Relaxed structures: BiSb3Te3

In BiSb3Te3, one Te atom in 18 (next to 3 Bi and 3 Sb) was replaced by Cl or Se. All runs used one cell of 42 atoms, in which the atoms and the lattice relaxed.

BiSb3Te3 (C2/m), relaxed in r2SCAN+D3(BJ):
{"group": "C2/m", "cell": {"a": 7.512, "b": 4.338, "c": 28.327, "beta": 94.84}, "sites": [["Bi", "4i", 0.0389, 0, 0.1144], ["Sb", "4i", 0.0306, 0.5, 0.5946], ["Sb", "4i", 0.1808, 0, 0.5414], ["Sb", "4i", 0.2485, 0, 0.7434], ["Te", "4i", 0.1037, 0, 0.3156], ["Te", "4i", 0.1038, 0.5, 0.8122], ["Te", "4i", 0.1862, 0.5, 0.0528]]}

Cl substituting for Te (next to 3 Bi and 3 Sb) in BiSb3Te3 (C2/m), 1 in 18, relaxed in r2SCAN+D3(BJ):
42
Lattice="6.4703 -3.7356 0.0479 6.5249 3.8301 0.0239 -2.0074 1.159 27.9893" pbc="T T T"
Te 2.165 1.241 1.532
Te 4.339 -2.464 1.556
Te 6.562 1.276 1.553
Bi 0.031 0.003 3.227
Bi 4.345 0.003 3.251
Bi 8.66 0.065 3.287
Cl 4.388 2.531 5.072
Te 6.526 -1.23 5.332
Te 8.714 2.561 5.332
Sb 2.176 1.23 7.233
Sb 4.354 -2.469 7.256
Sb 6.58 1.266 7.263
Te 0.072 0.02 8.865
Te 4.351 -0.041 8.889
Te 8.641 0.076 8.9
Sb 6.549 -1.247 11.378
Sb 4.415 2.516 11.363
Sb 8.741 2.549 11.378
Sb 2.231 1.242 12.841
Sb 4.371 -2.522 12.865
Sb 6.566 1.274 12.868
Sb 0.089 -0.049 15.152
Sb 4.419 -0.021 15.176
Sb 8.747 0.015 15.198
Sb 2.244 -1.293 16.664
Sb 6.573 -1.265 16.688
Sb 4.43 2.507 16.658
Te 2.296 1.207 19.151
Te 6.626 1.239 19.178
Te 10.959 1.269 19.199
Sb 4.453 -0.037 20.831
Sb 6.645 3.759 20.831
Sb 8.784 -0.006 20.85
Te 2.277 -1.312 22.754
Te 6.607 -1.285 22.778
Te 4.471 2.483 22.757
Bi 2.308 1.202 24.806
Bi 6.637 1.233 24.823
Bi 10.97 1.262 24.854
Te 4.461 -0.041 26.546
Te 6.652 3.754 26.546
Te 8.792 -0.011 26.581

Cl substituting for Te (next to 3 Bi and 3 Sb) in BiSb3Te3 (C2/m), 1 in 18, relaxed in rVV10:
42
Lattice="6.6284 -3.8269 0.0324 6.6555 3.8737 0.0162 -2.1087 1.2175 28.316" pbc="T T T"
Te 4.439 -2.521 1.446
Te 2.203 1.259 1.429
Te 6.695 1.279 1.439
Bi 0.024 -0.002 3.16
Bi 4.442 -0.004 3.177
Bi 8.861 0.028 3.188
Cl 4.453 2.573 5.095
Te 6.66 -1.268 5.282
Te 8.883 2.582 5.282
Sb 4.438 -2.525 7.244
Sb 2.205 1.262 7.228
Sb 6.688 1.283 7.256
Te 0.058 0.017 8.893
Te 4.442 -0.043 8.909
Te 8.833 0.044 8.923
Sb 6.681 -1.279 11.448
Sb 4.477 2.56 11.43
Sb 8.903 2.57 11.448
Sb 2.255 1.271 12.947
Sb 4.455 -2.573 12.964
Sb 6.682 1.286 12.974
Sb 0.065 -0.035 15.374
Sb 4.49 -0.023 15.391
Sb 8.915 -0.003 15.403
Sb 6.696 -1.29 16.929
Sb 4.497 2.548 16.905
Sb 8.92 2.563 16.929
Te 4.505 -2.6 19.44
Te 2.304 1.241 19.424
Te 6.731 1.258 19.434
Sb 4.515 -0.032 21.127
Sb 8.941 -0.018 21.136
Sb 6.74 3.823 21.127
Te 2.293 -1.322 23.106
Te 6.719 -1.309 23.122
Te 4.521 2.534 23.108
Bi 2.307 1.242 25.191
Bi 6.733 1.257 25.201
Bi 11.161 1.27 25.223
Te 4.514 -0.031 26.957
Te 8.939 -0.017 26.993
Te 6.739 3.823 26.957

Se substituting for Te (next to 3 Bi and 3 Sb) in BiSb3Te3 (C2/m), 1 in 18, relaxed in r2SCAN+D3(BJ):
42
Lattice="6.4914 -3.7478 0.0133 6.4912 3.7475 0.0066 -2.1228 1.2256 28.1811" pbc="T T T"
Te 4.341 -2.458 1.561
Te 2.136 1.217 1.555
Te 6.545 1.218 1.56
Bi 8.715 -0.035 3.306
Bi 4.337 0.053 3.301
Bi 6.45 3.713 3.301
Te 2.173 -1.255 5.291
Te 6.501 -1.255 5.298
Se 4.337 2.493 5.285
Sb 10.827 1.197 7.173
Sb 2.213 1.269 7.16
Sb 6.458 1.268 7.166
Te 0.043 0.019 8.828
Te 4.332 -0.047 8.835
Te 8.622 0.019 8.841
Sb 2.183 -1.26 11.393
Sb 6.511 -1.261 11.4
Sb 4.347 2.487 11.388
Sb 2.18 1.242 12.894
Sb 6.504 1.242 12.901
Sb 10.833 1.238 12.907
Sb 4.354 -0.014 15.244
Sb 6.517 3.732 15.244
Sb 8.682 -0.015 15.251
Sb 2.185 -1.261 16.747
Sb 4.349 2.486 16.749
Sb 6.512 -1.262 16.754
Te 4.364 -2.52 19.306
Te 2.201 1.228 19.299
Te 6.528 1.228 19.305
Sb 0.033 -0.02 20.97
Sb 4.361 -0.019 20.976
Sb 8.689 -0.02 20.984
Te 2.196 -1.267 22.924
Te 6.523 -1.268 22.931
Te 4.36 2.48 22.922
Bi 2.195 1.232 24.998
Bi 6.525 1.23 25.004
Bi 10.849 1.23 25.012
Te 0.028 -0.016 26.739
Te 4.355 -0.016 26.746
Te 8.682 -0.016 26.761

Se substituting for Te (next to 3 Bi and 3 Sb) in BiSb3Te3 (C2/m), 1 in 18, relaxed in rVV10:
42
Lattice="6.6441 -3.836 0.0123 6.6395 3.828 0.0061 -2.1762 1.2564 28.2968" pbc="T T T"
Te 4.441 -2.518 1.447
Te 2.185 1.247 1.441
Te 6.69 1.245 1.445
Bi 8.914 -0.039 3.221
Bi 4.435 0.055 3.216
Bi 6.593 3.793 3.216
Te 2.221 -1.281 5.234
Te 6.648 -1.285 5.24
Se 4.431 2.549 5.222
Sb 2.26 1.297 7.147
Sb 11.074 1.219 7.159
Sb 6.606 1.294 7.153
Te 0.036 0.021 8.842
Te 4.428 -0.045 8.848
Te 8.819 0.016 8.854
Sb 2.231 -1.288 11.383
Sb 6.658 -1.291 11.389
Sb 4.442 2.543 11.378
Sb 2.224 1.272 12.913
Sb 6.648 1.269 12.919
Sb 11.078 1.263 12.925
Sb 4.458 -0.019 15.347
Sb 6.669 3.81 15.347
Sb 8.886 -0.023 15.354
Sb 2.238 -1.291 16.879
Sb 6.665 -1.295 16.885
Sb 4.449 2.539 16.881
Te 4.468 -2.58 19.408
Te 2.252 1.254 19.402
Te 6.68 1.251 19.407
Sb 4.461 -0.021 21.103
Sb 8.89 -0.025 21.111
Sb 6.671 3.809 21.103
Te 2.248 -1.297 23.094
Te 6.675 -1.301 23.1
Te 4.46 2.533 23.091
Bi 2.245 1.259 25.193
Bi 6.676 1.253 25.198
Bi 11.099 1.251 25.205
Te 0.028 -0.016 26.961
Te 4.456 -0.019 26.967
Te 8.882 -0.021 26.983
